Relaxed point defects in BiNbO4 (P-1)

Each is one defect in a periodic cell, named by the atoms that it adds and removes. Nearby atoms may have rearranged, and its site needn't be the most stable one. Unless it was free, the lattice is the bulk crystal's, which may come from another functional.

Zn in place of one Bi atom (Bi11Nb12O48Zn, charge -1), loosely relaxed in r2SCAN:
72
Lattice="5.5371 -7.927 0.0906 5.5103 -1.987 -7.718 11.0714 7.1003 0.1116" pbc="T T T"
O 10.028 0.384 -7.279
O 9.888 -7.228 -7.199
O 15.482 0.099 -7.2
Zn 7.319 -1.32 -6.82
O 8.476 -3.158 -6.664
Bi 12.232 -0.811 -6.673
O 14.035 -3.427 -6.554
Bi 17.79 -1.05 -6.578
O 14.053 4.199 -6.623
O 5.822 -2.508 -6.421
Nb 12.458 -4.508 -6.251
Nb 6.895 -4.287 -6.301
O 11.322 -2.768 -6.307
Nb 12.457 3.186 -6.26
O 16.89 -3.027 -6.189
O 13.399 -6.163 -5.863
O 7.788 -5.968 -5.867
O 13.327 1.42 -5.9
O 10.685 2.458 -5.464
O 10.695 -5.188 -5.393
O 16.194 2.19 -5.389
O 8.276 -0.776 -5.221
Nb 9.497 0.995 -5.214
Nb 9.571 -6.69 -5.112
O 13.78 -1.046 -5.092
Nb 15.01 0.729 -5.091
O 19.31 -1.341 -5.025
Bi 4.19 -2.175 -4.905
O 10.883 -0.467 -4.865
O 16.381 -0.71 -4.765
O 5.262 -0.171 -4.804
Bi 15.121 -2.755 -4.674
Bi 9.64 -2.453 -4.715
O 12.965 -3.991 -4.156
O 7.44 -3.746 -4.242
O 12.997 3.615 -4.202
O 9.137 1.214 -3.382
O 9.038 -6.386 -3.294
O 14.622 0.986 -3.292
Bi 6.974 -0.076 -2.944
Bi 6.949 -7.705 -2.816
O 5.744 -2.073 -2.733
Bi 12.512 -0.298 -2.749
O 16.812 -2.638 -2.592
O 11.241 -2.34 -2.65
O 8.355 -1.745 -2.461
Nb 7.079 -3.546 -2.415
O 2.755 -1.453 -2.39
Nb 12.632 3.826 -2.379
Nb 12.597 -3.803 -2.326
O 13.851 -2.012 -2.304
O 11.41 -5.244 -2.063
O 5.888 -4.978 -2.142
O 11.438 2.379 -2.108
O 8.774 3.437 -1.674
O 8.8 -4.177 -1.64
O 14.348 3.18 -1.615
O 5.157 0.25 -1.379
Nb 9.619 -5.973 -1.254
Nb 9.638 1.667 -1.282
O 16.224 -0.322 -1.249
O 10.751 -0.035 -1.239
Nb 15.218 1.408 -1.138
O 8.033 0.675 -1.004
Bi 9.86 -2.014 -0.855
Bi 4.349 -1.753 -0.915
O 13.565 0.441 -0.877
Bi 9.889 5.63 -0.858
O 7.956 -6.887 -0.816
O 12.115 -3.175 -0.255
O 6.629 -2.896 -0.343
O 12.133 4.373 -0.264

Zn in place of one Bi atom (Bi11Nb12O48Zn, charge +1), loosely relaxed in r2SCAN:
72
Lattice="5.5371 -7.927 0.0906 5.5103 -1.987 -7.718 11.0714 7.1003 0.1116" pbc="T T T"
O 15.94 -0.019 -7.265
O 10.041 0.376 -7.261
O 9.937 -7.123 -7.185
Zn 7.336 -1.28 -6.778
Bi 12.241 -0.809 -6.695
O 19.596 -3.723 -6.568
O 14.027 -3.458 -6.582
O 8.49 -3.204 -6.633
Bi 17.765 -0.967 -6.526
O 5.855 -2.498 -6.4
Nb 12.425 -4.532 -6.251
Nb 6.878 -4.261 -6.338
O 16.908 -2.909 -6.296
O 11.344 -2.75 -6.257
Nb 12.492 3.172 -6.283
O 7.672 -6.113 -5.99
O 13.414 1.437 -5.974
O 13.401 -6.168 -5.851
O 10.67 2.537 -5.514
O 16.17 2.224 -5.392
O 10.67 -5.158 -5.34
O 13.874 -1.028 -5.169
O 8.33 -0.761 -5.208
Nb 9.518 1.02 -5.238
Nb 9.542 -6.669 -5.097
O 19.313 -1.351 -5.124
Nb 15.032 0.746 -5.025
Bi 4.186 -2.198 -4.92
O 16.498 -0.637 -4.761
O 10.952 -0.41 -4.812
O 5.215 -0.142 -4.79
Bi 15.098 -2.807 -4.741
Bi 9.668 -2.475 -4.709
O 13.001 3.67 -4.259
O 7.452 -3.86 -4.239
O 13.056 -4.001 -4.135
O 9.168 1.262 -3.383
O 8.977 -6.386 -3.291
O 14.601 0.984 -3.257
Bi 6.961 -0.078 -2.93
O 5.734 -2.08 -2.777
Bi 12.399 -0.349 -2.783
Bi 6.901 -7.661 -2.725
O 11.247 -2.367 -2.689
O 16.794 -2.607 -2.584
O 2.751 -1.416 -2.455
Nb 7.073 -3.55 -2.435
O 8.301 -1.769 -2.424
Nb 12.611 3.864 -2.426
Nb 12.618 -3.812 -2.314
O 13.813 -2.009 -2.248
O 11.449 2.389 -2.225
O 11.393 -5.225 -2.066
O 5.839 -4.954 -2.084
O 14.333 3.222 -1.651
O 8.774 -4.191 -1.617
O 8.78 3.421 -1.565
O 10.683 -0.095 -1.38
O 5.174 0.263 -1.394
Nb 9.687 1.653 -1.375
Nb 9.619 -5.97 -1.251
O 16.077 -0.279 -1.21
Nb 15.194 1.49 -1.083
Bi 4.319 -1.748 -0.968
O 8.082 0.725 -0.974
Bi 9.833 -2.058 -0.851
Bi 9.854 5.612 -0.851
O 7.96 -6.903 -0.78
O 13.358 0.673 -0.639
O 12.106 -3.17 -0.261
O 6.581 -2.897 -0.324
O 12.15 4.405 -0.294

Zn in place of one Bi atom (Bi11Nb12O48Zn, atomic moments summing to 0.9 μB), loosely relaxed in r2SCAN:
72
Lattice="5.5371 -7.927 0.0906 5.5103 -1.987 -7.718 11.0714 7.1003 0.1116" pbc="T T T"
O 9.967 -7.2 -7.259
O 10.218 0.307 -7.336
O 15.561 0.238 -7.192
Bi 12.247 -8.454 -6.729
O 14.052 -3.473 -6.591
O 8.568 -3.32 -6.622
Bi 17.81 -1.062 -6.582
Bi 12.199 -0.675 -6.581
O 14.033 4.115 -6.597
Nb 12.447 -4.475 -6.269
Nb 6.946 -4.25 -6.332
O 11.346 -2.682 -6.307
O 5.875 -2.5 -6.35
Nb 12.415 3.173 -6.271
O 16.886 -3.067 -6.181
O 13.344 -6.224 -5.934
O 7.773 -6.018 -5.933
O 13.28 1.339 -5.898
O 10.673 -5.139 -5.422
O 8.38 -0.807 -5.433
O 10.611 2.398 -5.379
O 16.207 2.227 -5.34
Nb 9.546 -6.653 -5.169
O 13.761 -1.042 -5.089
Nb 15.05 0.764 -5.092
O 19.32 -1.331 -5.045
Nb 9.389 0.99 -5.048
O 10.849 -8.103 -4.904
Bi 9.598 -2.508 -4.803
Bi 4.139 -2.194 -4.811
O 16.354 -0.702 -4.798
O 10.855 -0.395 -4.773
Bi 15.109 -2.759 -4.667
O 12.996 -3.961 -4.205
O 7.495 -3.775 -4.235
O 12.975 3.545 -4.198
O 9.084 -6.398 -3.36
O 14.651 0.977 -3.275
O 8.817 1.117 -3.267
Bi 6.987 -7.674 -2.821
O 5.559 -2.319 -2.806
Bi 12.481 -0.293 -2.741
O 16.793 -2.624 -2.616
O 11.275 -2.296 -2.642
O 2.775 -1.481 -2.563
Nb 12.614 -3.768 -2.363
Nb 7.041 -3.52 -2.439
O 13.877 -1.983 -2.353
Nb 12.602 3.847 -2.394
O 8.216 -1.712 -2.335
Zn 7.192 -0.052 -2.274
O 11.411 -5.176 -2.179
O 5.96 -5.06 -2.098
O 11.393 2.388 -2.113
O 8.804 3.475 -1.726
O 8.778 -4.246 -1.581
O 5.363 0.256 -1.604
O 14.304 3.178 -1.602
Nb 9.731 -5.983 -1.337
O 10.641 -0.007 -1.255
Nb 15.201 1.44 -1.217
Nb 9.657 1.748 -1.221
Bi 4.378 -1.641 -1.059
O 16.306 -0.305 -1.143
O 2.64 0.855 -1.017
Bi 9.814 -2.048 -0.873
O 13.599 0.415 -0.857
Bi 15.418 -2.276 -0.786
O 7.988 0.856 -0.691
O 12.133 -3.234 -0.253
O 6.544 -2.87 -0.338
O 12.119 4.446 -0.297
